Relaxed structures from a DFT study of these cases:
- MoCl5 adsorbed on a full inhibitor layer of phenol (bound by phenol → C6H5O* + ½ H2; 2.6 per nm²) on bare Mo(110)
- the reaction MoCl5 → MoCl4* + Cl* at a full inhibitor layer of phenol (bound by phenol → C6H5O* + ½ H2; 2.6 per nm²) on bare Mo(110)
- the reaction [C6H5O]* + MoCl5 → Cl* + [C6H5O]MoCl4* at a full inhibitor layer of phenol (bound by phenol → C6H5O* + ½ H2; 2.6 per nm²) on bare Mo(110)
- MoCl5 adsorbed on a full inhibitor layer of phenol (bound by phenol → C6H5O* + ½ H2; 2.6 per nm²), less one molecule per cell, on bare Mo(110)

They can include metastable forms and reference structures, such as a clean host or a free molecule. Learned potentials proposed many of the starting structures, and made any amorphous part.

A slab (C24Cl5H20Mo89O4, net moment 1.9 μB), relaxed in r2SCAN+rVV10 with the first 44 atoms held:
142
Lattice="12.9631 0 0 -6.1003 11.8623 0 0 0 27.5" pbc="T T F"
Mo 6.482 0 6
Mo 9.15 0.539 6
Mo 11.819 1.078 6
Mo 1.525 1.618 6
Mo 4.194 2.157 6
Mo 6.863 2.696 6
Mo 9.532 3.235 6
Mo -0.762 3.774 6
Mo 1.906 4.314 6
Mo 4.575 4.853 6
Mo 7.244 5.392 6
Mo -3.05 5.931 6
Mo -0.381 6.47 6
Mo 2.288 7.01 6
Mo 4.957 7.549 6
Mo 7.625 8.088 6
Mo -2.669 8.627 6
Mo 0 9.166 6
Mo 2.669 9.706 6
Mo 5.338 10.245 6
Mo -4.957 10.784 6
Mo -2.288 11.323 6
Mo 0 0 8.223
Mo 2.669 0.539 8.223
Mo 5.338 1.078 8.223
Mo 8.007 1.618 8.223
Mo 10.676 2.157 8.223
Mo 0.381 2.696 8.223
Mo 3.05 3.235 8.223
Mo 5.719 3.774 8.223
Mo 8.388 4.314 8.223
Mo -1.906 4.853 8.223
Mo 0.763 5.392 8.223
Mo 3.431 5.931 8.223
Mo 6.1 6.47 8.223
Mo 8.769 7.01 8.223
Mo -1.525 7.549 8.223
Mo 1.144 8.088 8.223
Mo 3.813 8.627 8.223
Mo 6.482 9.166 8.223
Mo -3.813 9.706 8.223
Mo -1.144 10.245 8.223
Mo 1.525 10.784 8.223
Mo 4.194 11.323 8.223
Mo 11.828 1.059 10.428
Mo 1.511 1.624 10.446
Mo 4.195 2.16 10.45
Mo 1.877 4.319 10.429
Mo 4.553 4.83 10.444
Mo 7.204 5.407 10.438
Mo 9.9 5.935 10.425
Mo 7.625 8.099 10.422
Mo 0.023 9.146 10.429
Mo 2.693 9.702 10.437
Mo 5.351 10.252 10.431
Mo 9.161 0.549 10.469
Mo 6.868 2.687 10.471
Mo 9.544 3.209 10.477
Mo -0.761 3.761 10.473
Mo -0.413 6.465 10.468
Mo 2.26 7.023 10.452
Mo 4.952 7.549 10.474
Mo -2.653 8.634 10.487
Mo -4.923 10.764 10.45
Mo -2.267 11.355 10.455
Mo 0.416 11.854 10.463
Mo 6.096 6.485 12.547
Mo 0.03 0.051 12.613
Mo 5.361 1.151 12.637
Mo 10.622 2.182 12.646
Mo 0.311 2.671 12.621
Mo 2.962 3.225 12.6
Mo 8.234 4.344 12.563
Mo 3.425 6.014 12.638
Mo 8.768 7.005 12.642
Mo -1.51 7.483 12.627
Mo 1.132 8.063 12.562
Mo -3.773 9.667 12.568
Mo 1.478 10.809 12.606
Mo 4.212 11.314 12.618
Mo 2.721 0.492 12.698
Mo -1.964 4.867 12.677
Mo 0.793 5.365 12.711
Mo 3.835 8.68 12.651
Mo 6.526 9.171 12.674
Mo -1.07 10.171 12.671
Mo 8.011 1.555 12.793
Mo 5.598 3.84 12.753
O -0.334 1.086 14.515
O 9.545 2.46 14.457
C 9.48 3.825 14.584
O 3.011 0.082 14.68
C 1.43 3.814 14.655
O 5.161 4.047 14.739
C 3.856 4.373 14.689
C 8.159 4.39 14.74
C 5.074 9.039 14.744
C 0.325 10.44 14.675
C 6.947 10.628 14.739
C 5.996 11.73 14.683
C -1.747 11.809 14.672
C 5.147 1.118 14.842
C 6.574 1.065 14.803
C 2.822 3.381 14.78
C -2.304 4.62 14.833
C 3.517 5.78 14.802
C 8.04 5.837 14.759
C -2.454 6.066 14.755
C 2.125 6.159 14.814
C 4.116 10.13 14.777
C -1.137 10.499 14.802
C 4.584 11.497 14.816
C 1.154 11.655 14.754
C 1.073 5.198 14.883
C 9.186 6.676 14.85
C 6.477 9.29 14.908
H 0.71 3.079 15.025
H 7.085 6.22 15.121
H 4.726 8.089 15.124
H -5.011 10.882 15.063
H 4.702 2.01 15.239
H 7.394 3.812 15.239
H -1.639 6.652 15.179
H 1.898 7.162 15.171
H 0.76 9.574 15.164
H 10.09 0.407 15.287
H 7.087 1.892 15.284
H 2.994 2.428 15.259
H -1.463 4.16 15.339
H 3.168 9.921 15.261
H 0.188 5.46 15.448
H 4.222 6.369 15.375
H -3.858 7.631 15.358
H 7.091 8.567 15.427
H -1.631 9.774 15.442
H 2.045 11.566 15.362
Cl -0.21 7.805 16.893
Cl 3.86 7.779 17.65
Cl 1.75 10.229 17.826
Cl 1.599 5.511 18.331
Mo 1.658 7.87 18.259
Cl 1.282 8.153 20.432

A slab (C24Cl5H20Mo89O4, net moment 1.9 μB), relaxed in r2SCAN+rVV10 with the first 44 atoms held:
142
Lattice="12.9631 0 0 -6.1003 11.8623 0 0 0 27.5" pbc="T T F"
Mo 6.482 0 6
Mo 9.15 0.539 6
Mo 11.819 1.078 6
Mo 1.525 1.618 6
Mo 4.194 2.157 6
Mo 6.863 2.696 6
Mo 9.532 3.235 6
Mo -0.762 3.774 6
Mo 1.906 4.314 6
Mo 4.575 4.853 6
Mo 7.244 5.392 6
Mo -3.05 5.931 6
Mo -0.381 6.47 6
Mo 2.288 7.01 6
Mo 4.957 7.549 6
Mo 7.625 8.088 6
Mo -2.669 8.627 6
Mo 0 9.166 6
Mo 2.669 9.706 6
Mo 5.338 10.245 6
Mo -4.957 10.784 6
Mo -2.288 11.323 6
Mo 0 0 8.223
Mo 2.669 0.539 8.223
Mo 5.338 1.078 8.223
Mo 8.007 1.618 8.223
Mo 10.676 2.157 8.223
Mo 0.381 2.696 8.223
Mo 3.05 3.235 8.223
Mo 5.719 3.774 8.223
Mo 8.388 4.314 8.223
Mo -1.906 4.853 8.223
Mo 0.763 5.392 8.223
Mo 3.431 5.931 8.223
Mo 6.1 6.47 8.223
Mo 8.769 7.01 8.223
Mo -1.525 7.549 8.223
Mo 1.144 8.088 8.223
Mo 3.813 8.627 8.223
Mo 6.482 9.166 8.223
Mo -3.813 9.706 8.223
Mo -1.144 10.245 8.223
Mo 1.525 10.784 8.223
Mo 4.194 11.323 8.223
Mo 11.815 1.062 10.424
Mo 1.519 1.628 10.445
Mo 4.195 2.159 10.447
Mo 9.541 3.231 10.448
Mo 1.88 4.321 10.43
Mo 4.556 4.826 10.446
Mo 7.202 5.41 10.441
Mo 9.903 5.933 10.423
Mo 7.622 8.095 10.417
Mo 0.028 9.154 10.449
Mo 5.345 10.239 10.425
Mo -4.922 10.769 10.443
Mo -2.268 11.357 10.441
Mo 9.143 0.556 10.49
Mo 6.866 2.686 10.462
Mo -0.762 3.749 10.479
Mo -0.41 6.463 10.468
Mo 2.262 7.025 10.457
Mo 4.951 7.549 10.478
Mo -2.657 8.629 10.473
Mo 2.688 9.702 10.462
Mo 0.408 11.857 10.453
Mo 0.034 0.027 12.561
Mo 5.392 1.103 12.641
Mo 0.359 2.644 12.63
Mo 2.982 3.218 12.613
Mo 8.253 4.344 12.552
Mo 3.423 6.012 12.636
Mo 6.092 6.498 12.555
Mo 8.76 6.998 12.641
Mo -1.508 7.459 12.62
Mo 1.137 8.077 12.572
Mo -3.775 9.653 12.552
Mo -1.139 10.156 12.637
Mo 4.164 11.29 12.62
Mo 2.73 0.483 12.703
Mo 8.039 1.644 12.699
Mo 10.658 2.16 12.699
Mo -1.954 4.848 12.671
Mo 0.802 5.341 12.711
Mo 3.84 8.681 12.678
Mo 6.545 9.199 12.674
Mo 1.447 10.806 12.715
Mo 5.619 3.821 12.751
O 12.217 1.352 14.305
O 9.495 2.466 14.46
C 11.902 0.038 14.566
C 9.455 3.825 14.605
O 3.039 0.191 14.703
C 6.717 0.659 14.708
C 1.504 3.741 14.677
O 5.209 4.074 14.733
C 3.902 4.393 14.69
C 8.148 4.404 14.746
C -2.445 6.05 14.747
C 6.886 10.958 14.736
C -1.746 11.773 14.686
C 5.306 0.973 14.822
C 2.91 3.365 14.794
C -2.314 4.602 14.828
C 3.52 5.792 14.8
C 8.043 5.851 14.78
C 2.111 6.121 14.804
C 5.25 9.112 14.81
C 4.164 10.073 14.75
C -1.317 10.385 14.811
C 4.437 11.499 14.777
C 1.1 5.118 14.882
C 9.202 6.671 14.856
C 6.598 9.564 14.931
C 0.099 10.112 14.88
C 1.068 11.154 14.902
H 0.806 2.985 15.044
H 7.394 1.426 15.09
H 7.099 6.251 15.147
H -5.11 11.334 15.056
H 5.012 1.922 15.249
H 3.15 2.413 15.247
H 7.369 3.813 15.21
H -1.624 6.626 15.174
H 1.866 7.109 15.188
H 3.247 9.738 15.216
H 9.869 0.328 15.274
H -1.476 4.129 15.327
H 5.017 8.152 15.255
H 0.393 9.148 15.285
H -1.999 9.705 15.316
H 0.192 5.35 15.424
H 4.184 6.425 15.378
H -3.829 7.63 15.357
H 7.316 8.947 15.456
H 1.965 10.984 15.482
Cl -0.454 7.515 17.173
Cl 2.683 8.444 17.222
Cl 2.773 5.24 18.018
Mo 1.301 6.887 18.536
Cl -0.098 5.379 19.617
Cl 1.734 8.098 20.363

A slab (C24H20Mo88O4), relaxed in r2SCAN+rVV10 with the first 44 atoms held:
136
Lattice="12.9631 0 0 -6.1003 11.8623 0 0 0 22.5" pbc="T T F"
Mo 6.482 0 6
Mo 9.15 0.539 6
Mo 11.819 1.078 6
Mo 1.525 1.618 6
Mo 4.194 2.157 6
Mo 6.863 2.696 6
Mo 9.532 3.235 6
Mo -0.762 3.774 6
Mo 1.906 4.314 6
Mo 4.575 4.853 6
Mo 7.244 5.392 6
Mo -3.05 5.931 6
Mo -0.381 6.47 6
Mo 2.288 7.01 6
Mo 4.957 7.549 6
Mo 7.625 8.088 6
Mo -2.669 8.627 6
Mo 0 9.166 6
Mo 2.669 9.706 6
Mo 5.338 10.245 6
Mo -4.957 10.784 6
Mo -2.288 11.323 6
Mo 0 0 8.223
Mo 2.669 0.539 8.223
Mo 5.338 1.078 8.223
Mo 8.007 1.618 8.223
Mo 10.676 2.157 8.223
Mo 0.381 2.696 8.223
Mo 3.05 3.235 8.223
Mo 5.719 3.774 8.223
Mo 8.388 4.314 8.223
Mo -1.906 4.853 8.223
Mo 0.763 5.392 8.223
Mo 3.431 5.931 8.223
Mo 6.1 6.47 8.223
Mo 8.769 7.01 8.223
Mo -1.525 7.549 8.223
Mo 1.144 8.088 8.223
Mo 3.813 8.627 8.223
Mo 6.482 9.166 8.223
Mo -3.813 9.706 8.223
Mo -1.144 10.245 8.223
Mo 1.525 10.784 8.223
Mo 4.194 11.323 8.223
Mo 11.816 1.059 10.425
Mo 1.516 1.626 10.447
Mo 4.195 2.159 10.447
Mo 1.88 4.322 10.435
Mo 4.553 4.827 10.448
Mo 7.205 5.406 10.441
Mo 9.902 5.932 10.424
Mo 7.62 8.095 10.415
Mo 0.026 9.153 10.444
Mo 5.345 10.242 10.426
Mo -4.923 10.769 10.442
Mo -2.268 11.358 10.441
Mo 9.143 0.552 10.492
Mo 6.867 2.691 10.467
Mo 9.547 3.227 10.453
Mo -0.761 3.752 10.485
Mo -0.41 6.459 10.47
Mo 2.264 7.023 10.456
Mo 4.952 7.545 10.477
Mo -2.66 8.631 10.47
Mo 2.686 9.704 10.456
Mo 0.406 11.857 10.452
Mo 6.093 6.49 12.543
Mo -3.777 9.655 12.545
Mo 0.023 0.033 12.576
Mo 5.387 1.101 12.641
Mo 0.352 2.648 12.623
Mo 2.991 3.212 12.61
Mo 8.263 4.35 12.566
Mo 8.76 7.001 12.631
Mo -1.51 7.454 12.616
Mo 1.132 8.08 12.557
Mo -1.141 10.153 12.635
Mo 4.161 11.288 12.631
Mo 2.725 0.482 12.699
Mo 8.036 1.642 12.694
Mo 10.657 2.152 12.697
Mo -1.954 4.85 12.684
Mo 0.816 5.35 12.724
Mo 3.419 6.013 12.658
Mo 3.835 8.678 12.665
Mo 6.543 9.193 12.675
Mo 1.445 10.802 12.711
Mo 5.62 3.822 12.75
O 12.256 1.291 14.358
O 9.527 2.469 14.476
C 9.489 3.83 14.604
C 5.81 11.846 14.587
O 3.031 0.182 14.71
C 6.711 0.661 14.7
C 1.504 3.733 14.664
C 3.912 4.355 14.698
C 6.886 10.881 14.725
C -1.753 11.769 14.679
C 5.298 0.969 14.822
C 2.907 3.338 14.793
O 5.218 4.04 14.754
C 8.18 4.412 14.751
C -2.277 4.602 14.843
C 3.542 5.758 14.828
C 8.085 5.861 14.772
C -2.395 6.054 14.761
C 9.247 6.682 14.85
C 5.223 9.056 14.789
C 4.145 10.031 14.756
C 0.098 10.11 14.847
C -1.325 10.378 14.802
C 4.44 11.459 14.794
C 1.11 5.111 14.904
C 2.137 6.101 14.856
C 6.582 9.489 14.917
C 1.071 11.157 14.887
H 0.796 2.977 15.015
H -5.104 11.245 15.04
H 7.387 1.43 15.081
H 7.14 6.269 15.132
H 5.005 1.921 15.241
H 3.133 2.373 15.226
H 7.401 3.827 15.223
H -1.574 6.63 15.193
H 1.89 7.098 15.214
H 4.993 8.081 15.199
H 0.392 9.132 15.219
H 3.216 9.713 15.212
H 9.877 0.297 15.285
H -1.439 4.115 15.327
H -3.789 7.643 15.346
H -2.01 9.701 15.305
H 0.194 5.336 15.434
H 4.249 6.377 15.368
H 7.293 8.858 15.435
H 1.97 11.002 15.469

A slab (C24H20Mo88O4), relaxed in r2SCAN+rVV10 with the first 44 atoms held:
136
Lattice="12.9631 0 0 -6.1003 11.8623 0 0 0 22.5" pbc="T T F"
Mo 6.482 0 6
Mo 9.15 0.539 6
Mo 11.819 1.078 6
Mo 1.525 1.618 6
Mo 4.194 2.157 6
Mo 6.863 2.696 6
Mo 9.532 3.235 6
Mo -0.762 3.774 6
Mo 1.906 4.314 6
Mo 4.575 4.853 6
Mo 7.244 5.392 6
Mo -3.05 5.931 6
Mo -0.381 6.47 6
Mo 2.288 7.01 6
Mo 4.957 7.549 6
Mo 7.625 8.088 6
Mo -2.669 8.627 6
Mo 0 9.166 6
Mo 2.669 9.706 6
Mo 5.338 10.245 6
Mo -4.957 10.784 6
Mo -2.288 11.323 6
Mo 0 0 8.223
Mo 2.669 0.539 8.223
Mo 5.338 1.078 8.223
Mo 8.007 1.618 8.223
Mo 10.676 2.157 8.223
Mo 0.381 2.696 8.223
Mo 3.05 3.235 8.223
Mo 5.719 3.774 8.223
Mo 8.388 4.314 8.223
Mo -1.906 4.853 8.223
Mo 0.763 5.392 8.223
Mo 3.431 5.931 8.223
Mo 6.1 6.47 8.223
Mo 8.769 7.01 8.223
Mo -1.525 7.549 8.223
Mo 1.144 8.088 8.223
Mo 3.813 8.627 8.223
Mo 6.482 9.166 8.223
Mo -3.813 9.706 8.223
Mo -1.144 10.245 8.223
Mo 1.525 10.784 8.223
Mo 4.194 11.323 8.223
Mo 11.824 1.055 10.435
Mo 4.192 2.157 10.444
Mo 1.881 4.323 10.434
Mo 4.55 4.825 10.446
Mo 7.207 5.4 10.436
Mo 9.9 5.935 10.423
Mo 7.617 8.094 10.417
Mo 0.027 9.155 10.443
Mo 5.345 10.252 10.438
Mo -2.27 11.357 10.446
Mo 9.144 0.543 10.486
Mo 1.511 1.621 10.45
Mo 6.865 2.688 10.465
Mo 9.559 3.222 10.458
Mo -0.756 3.764 10.472
Mo -0.411 6.464 10.469
Mo 2.264 7.025 10.454
Mo 4.953 7.542 10.474
Mo -2.661 8.633 10.474
Mo 2.686 9.708 10.453
Mo -4.927 10.768 10.451
Mo 0.406 11.856 10.452
Mo 6.092 6.471 12.539
Mo 0.026 0.057 12.633
Mo 5.39 1.102 12.642
Mo 10.628 2.18 12.639
Mo 0.326 2.673 12.609
Mo 2.986 3.213 12.605
Mo 8.255 4.344 12.574
Mo 8.765 6.996 12.632
Mo -1.511 7.46 12.616
Mo 1.135 8.082 12.56
Mo -3.776 9.656 12.551
Mo -1.132 10.156 12.637
Mo 4.197 11.298 12.648
Mo 2.729 0.488 12.703
Mo 8.024 1.637 12.684
Mo -1.953 4.86 12.679
Mo 0.819 5.362 12.722
Mo 3.424 6.009 12.657
Mo 3.84 8.68 12.659
Mo 6.535 9.159 12.671
Mo 1.461 10.802 12.703
Mo 5.614 3.811 12.75
O 9.624 2.455 14.487
O -0.34 1.039 14.58
C 9.545 3.817 14.59
O 3.039 0.172 14.707
C 6.713 0.687 14.705
C 1.489 3.741 14.652
C 3.906 4.337 14.689
C 8.217 4.369 14.748
C -2.4 6.07 14.75
C 6.98 10.594 14.731
C 6.008 11.681 14.717
C -1.742 11.769 14.682
C 5.299 0.978 14.825
C 2.889 3.33 14.786
O 5.213 4.018 14.751
C -2.247 4.622 14.839
C 3.549 5.743 14.823
C 8.088 5.816 14.755
C 9.23 6.671 14.839
C 5.151 8.958 14.763
C 4.168 10.026 14.765
C 0.128 10.13 14.84
C -1.299 10.385 14.806
C 4.597 11.416 14.833
C 1.111 5.122 14.9
C 2.148 6.101 14.856
C 6.546 9.243 14.905
C 1.09 11.189 14.881
H 0.775 2.988 15.001
H -4.977 10.868 15.036
H 7.383 1.463 15.084
H 7.132 6.196 15.114
H 4.826 7.996 15.135
H 4.991 1.929 15.232
H 3.101 2.364 15.223
H 7.46 3.774 15.242
H -1.588 6.666 15.174
H 1.913 7.1 15.218
H 0.433 9.156 15.215
H 3.218 9.777 15.218
H 10.076 0.304 15.31
H -1.398 4.154 15.321
H -1.973 9.701 15.315
H 0.199 5.355 15.432
H 4.263 6.339 15.38
H -3.828 7.62 15.356
H 7.193 8.526 15.392
H 1.995 11.049 15.457

A slab (C24Cl5H20Mo89O4, net moment 2.3 μB), relaxed in r2SCAN+rVV10 with the first 44 atoms held:
142
Lattice="12.9631 0 0 -6.1003 11.8623 0 0 0 27.5" pbc="T T F"
Mo 6.482 0 6
Mo 9.15 0.539 6
Mo 11.819 1.078 6
Mo 1.525 1.618 6
Mo 4.194 2.157 6
Mo 6.863 2.696 6
Mo 9.532 3.235 6
Mo -0.762 3.774 6
Mo 1.906 4.314 6
Mo 4.575 4.853 6
Mo 7.244 5.392 6
Mo -3.05 5.931 6
Mo -0.381 6.47 6
Mo 2.288 7.01 6
Mo 4.957 7.549 6
Mo 7.625 8.088 6
Mo -2.669 8.627 6
Mo 0 9.166 6
Mo 2.669 9.706 6
Mo 5.338 10.245 6
Mo -4.957 10.784 6
Mo -2.288 11.323 6
Mo 0 0 8.223
Mo 2.669 0.539 8.223
Mo 5.338 1.078 8.223
Mo 8.007 1.618 8.223
Mo 10.676 2.157 8.223
Mo 0.381 2.696 8.223
Mo 3.05 3.235 8.223
Mo 5.719 3.774 8.223
Mo 8.388 4.314 8.223
Mo -1.906 4.853 8.223
Mo 0.763 5.392 8.223
Mo 3.431 5.931 8.223
Mo 6.1 6.47 8.223
Mo 8.769 7.01 8.223
Mo -1.525 7.549 8.223
Mo 1.144 8.088 8.223
Mo 3.813 8.627 8.223
Mo 6.482 9.166 8.223
Mo -3.813 9.706 8.223
Mo -1.144 10.245 8.223
Mo 1.525 10.784 8.223
Mo 4.194 11.323 8.223
Mo 4.203 2.153 10.446
Mo 1.885 4.329 10.436
Mo 7.234 5.394 10.449
Mo 9.896 5.924 10.437
Mo -0.403 6.47 10.42
Mo 2.264 7.033 10.41
Mo -4.935 10.766 10.439
Mo -2.276 11.345 10.435
Mo 0.397 11.848 10.43
Mo 9.139 0.552 10.462
Mo 11.816 1.097 10.518
Mo 1.524 1.621 10.464
Mo 6.881 2.692 10.454
Mo 9.532 3.246 10.46
Mo -0.769 3.771 10.453
Mo 4.577 4.829 10.455
Mo 4.945 7.541 10.479
Mo 7.603 8.074 10.454
Mo -2.668 8.631 10.456
Mo 0.025 9.162 10.451
Mo 2.707 9.71 10.456
Mo 5.358 10.255 10.483
Mo 1.129 8.114 12.534
Mo -3.798 9.671 12.53
Mo 5.418 1.078 12.61
Mo 8.012 1.62 12.59
Mo 10.78 2.114 12.645
Mo 3.062 3.178 12.621
Mo -1.928 4.871 12.602
Mo 0.829 5.369 12.578
Mo 6.04 6.507 12.585
Mo 8.773 7.029 12.65
Mo -1.518 7.49 12.64
Mo 3.77 8.653 12.574
Mo -1.204 10.157 12.616
Mo -5.974 11.792 12.642
Mo 2.724 0.479 12.711
Mo 5.693 3.841 12.72
Mo 8.379 4.241 12.657
Mo 3.351 5.994 12.656
Mo 6.469 9.189 12.703
Mo 1.497 10.804 12.731
Mo 0.466 2.813 12.773
Mo 4.046 11.333 12.767
O -0.823 2.427 14.423
C 11.887 1.127 14.621
C 6.83 0.292 14.702
O 3.085 0.379 14.709
O 8.667 3.429 14.662
O 5.39 4.222 14.686
C 4.052 4.364 14.676
C 1.139 4.468 14.724
C 9.272 4.604 14.749
C 1.948 5.693 14.679
C 6.424 10.639 14.683
C -1.736 11.833 14.665
C -0.042 0.168 14.803
C 10.49 0.838 14.781
C 5.487 0.866 14.794
C 1.853 3.208 14.773
C 3.278 3.185 14.824
C -2.27 4.764 14.821
C 3.402 5.65 14.785
C 8.398 5.753 14.778
C -1.719 6.095 14.759
C -2.608 7.227 14.762
C 4.981 10.338 14.764
C -1.551 10.405 14.824
C 8.946 7.057 14.917
Cl 5.981 7.551 14.865
C -0.246 9.879 14.918
C 0.911 10.719 14.884
C 4.03 11.353 15.014
H 7.608 0.934 15.119
H 9.853 1.649 15.125
H 7.39 5.546 15.109
H 1.505 6.568 15.149
H -2.205 8.158 15.13
H 4.683 9.371 15.132
H 3.737 2.308 15.231
H -0.731 6.245 15.173
H 7.09 9.949 15.193
H 0.883 0.427 15.303
H 5.402 1.823 15.291
H 1.374 2.365 15.252
H -1.694 3.962 15.254
H 0.224 4.512 15.299
H 3.9 6.434 15.332
H -0.109 8.866 15.288
H -2.408 9.899 15.253
H 8.374 7.834 15.402
H 1.761 10.321 15.417
H 3.148 11.126 15.583
Cl 3.204 8.358 16.921
Cl 5.797 5.563 17.63
Mo 5.343 7.769 17.626
Cl 7.266 9.013 17.65
Cl 4.86 8.039 19.821

A slab (C24Cl5H20Mo89O4, net moment 2.2 μB), relaxed in r2SCAN+rVV10 with the first 44 atoms held:
142
Lattice="12.9631 0 0 -6.1003 11.8623 0 0 0 27.5" pbc="T T F"
Mo 6.482 0 6
Mo 9.15 0.539 6
Mo 11.819 1.078 6
Mo 1.525 1.618 6
Mo 4.194 2.157 6
Mo 6.863 2.696 6
Mo 9.532 3.235 6
Mo -0.762 3.774 6
Mo 1.906 4.314 6
Mo 4.575 4.853 6
Mo 7.244 5.392 6
Mo -3.05 5.931 6
Mo -0.381 6.47 6
Mo 2.288 7.01 6
Mo 4.957 7.549 6
Mo 7.625 8.088 6
Mo -2.669 8.627 6
Mo 0 9.166 6
Mo 2.669 9.706 6
Mo 5.338 10.245 6
Mo -4.957 10.784 6
Mo -2.288 11.323 6
Mo 0 0 8.223
Mo 2.669 0.539 8.223
Mo 5.338 1.078 8.223
Mo 8.007 1.618 8.223
Mo 10.676 2.157 8.223
Mo 0.381 2.696 8.223
Mo 3.05 3.235 8.223
Mo 5.719 3.774 8.223
Mo 8.388 4.314 8.223
Mo -1.906 4.853 8.223
Mo 0.763 5.392 8.223
Mo 3.431 5.931 8.223
Mo 6.1 6.47 8.223
Mo 8.769 7.01 8.223
Mo -1.525 7.549 8.223
Mo 1.144 8.088 8.223
Mo 3.813 8.627 8.223
Mo 6.482 9.166 8.223
Mo -3.813 9.706 8.223
Mo -1.144 10.245 8.223
Mo 1.525 10.784 8.223
Mo 4.194 11.323 8.223
Mo 4.203 2.153 10.446
Mo 1.885 4.329 10.437
Mo 7.233 5.395 10.45
Mo 9.896 5.924 10.436
Mo -0.404 6.469 10.42
Mo 2.264 7.033 10.411
Mo -4.934 10.765 10.438
Mo -2.276 11.345 10.435
Mo 0.398 11.848 10.431
Mo 9.138 0.553 10.462
Mo 11.816 1.097 10.518
Mo 1.524 1.621 10.464
Mo 6.881 2.693 10.455
Mo 9.532 3.245 10.46
Mo -0.769 3.77 10.453
Mo 4.576 4.831 10.456
Mo 4.944 7.541 10.479
Mo 7.603 8.073 10.453
Mo -2.668 8.63 10.456
Mo 0.025 9.161 10.451
Mo 2.707 9.71 10.455
Mo 5.358 10.254 10.482
Mo 1.129 8.113 12.534
Mo -3.796 9.67 12.53
Mo 5.418 1.076 12.61
Mo 8.012 1.621 12.592
Mo 10.78 2.113 12.646
Mo 3.062 3.176 12.621
Mo -1.927 4.869 12.601
Mo 0.828 5.367 12.578
Mo 6.039 6.509 12.59
Mo 8.773 7.028 12.649
Mo -1.516 7.488 12.64
Mo 3.771 8.655 12.574
Mo -1.203 10.157 12.616
Mo -5.972 11.79 12.64
Mo 2.725 0.479 12.711
Mo 5.691 3.843 12.719
Mo 8.38 4.243 12.657
Mo 3.35 5.995 12.659
Mo 6.468 9.189 12.698
Mo 1.497 10.804 12.731
Mo 0.465 2.812 12.775
Mo 4.047 11.333 12.764
O -0.824 2.416 14.426
C 11.887 1.115 14.622
C 6.829 0.287 14.705
O 3.085 0.376 14.709
O 8.674 3.416 14.655
O 5.389 4.22 14.687
C 4.051 4.361 14.674
C 1.137 4.461 14.723
C 9.278 4.593 14.744
C 1.945 5.688 14.68
C 4.984 10.322 14.748
C 6.428 10.626 14.676
C -1.736 11.829 14.666
C -0.041 0.156 14.802
C 10.491 0.824 14.782
C 5.487 0.862 14.795
C 1.853 3.203 14.774
C 3.277 3.182 14.824
C -2.265 4.757 14.818
C 3.399 5.646 14.788
C 8.401 5.739 14.774
C -1.718 6.089 14.757
C -2.609 7.219 14.761
C -1.553 10.402 14.823
C 8.945 7.045 14.914
Cl 5.983 7.531 14.886
C -0.248 9.874 14.918
C 0.909 10.714 14.884
C 4.031 11.337 15.007
H 7.608 0.927 15.123
H 9.854 1.633 15.128
H 7.392 5.53 15.103
H -2.21 8.151 15.132
H 4.687 9.354 15.115
H 3.737 2.306 15.232
H -0.73 6.241 15.171
H 1.501 6.562 15.152
H 7.093 9.936 15.187
H 0.883 0.414 15.304
H 5.402 1.819 15.29
H 1.375 2.359 15.253
H -1.688 3.956 15.252
H 0.222 4.506 15.299
H 3.896 6.429 15.336
H -0.112 8.86 15.287
H -2.411 9.895 15.251
H 8.371 7.819 15.399
H 1.758 10.315 15.419
H 3.152 11.106 15.58
Cl 3.225 8.352 16.931
Cl 5.812 5.539 17.636
Mo 5.36 7.745 17.622
Cl 7.275 9 17.649
Cl 4.885 8.01 19.821
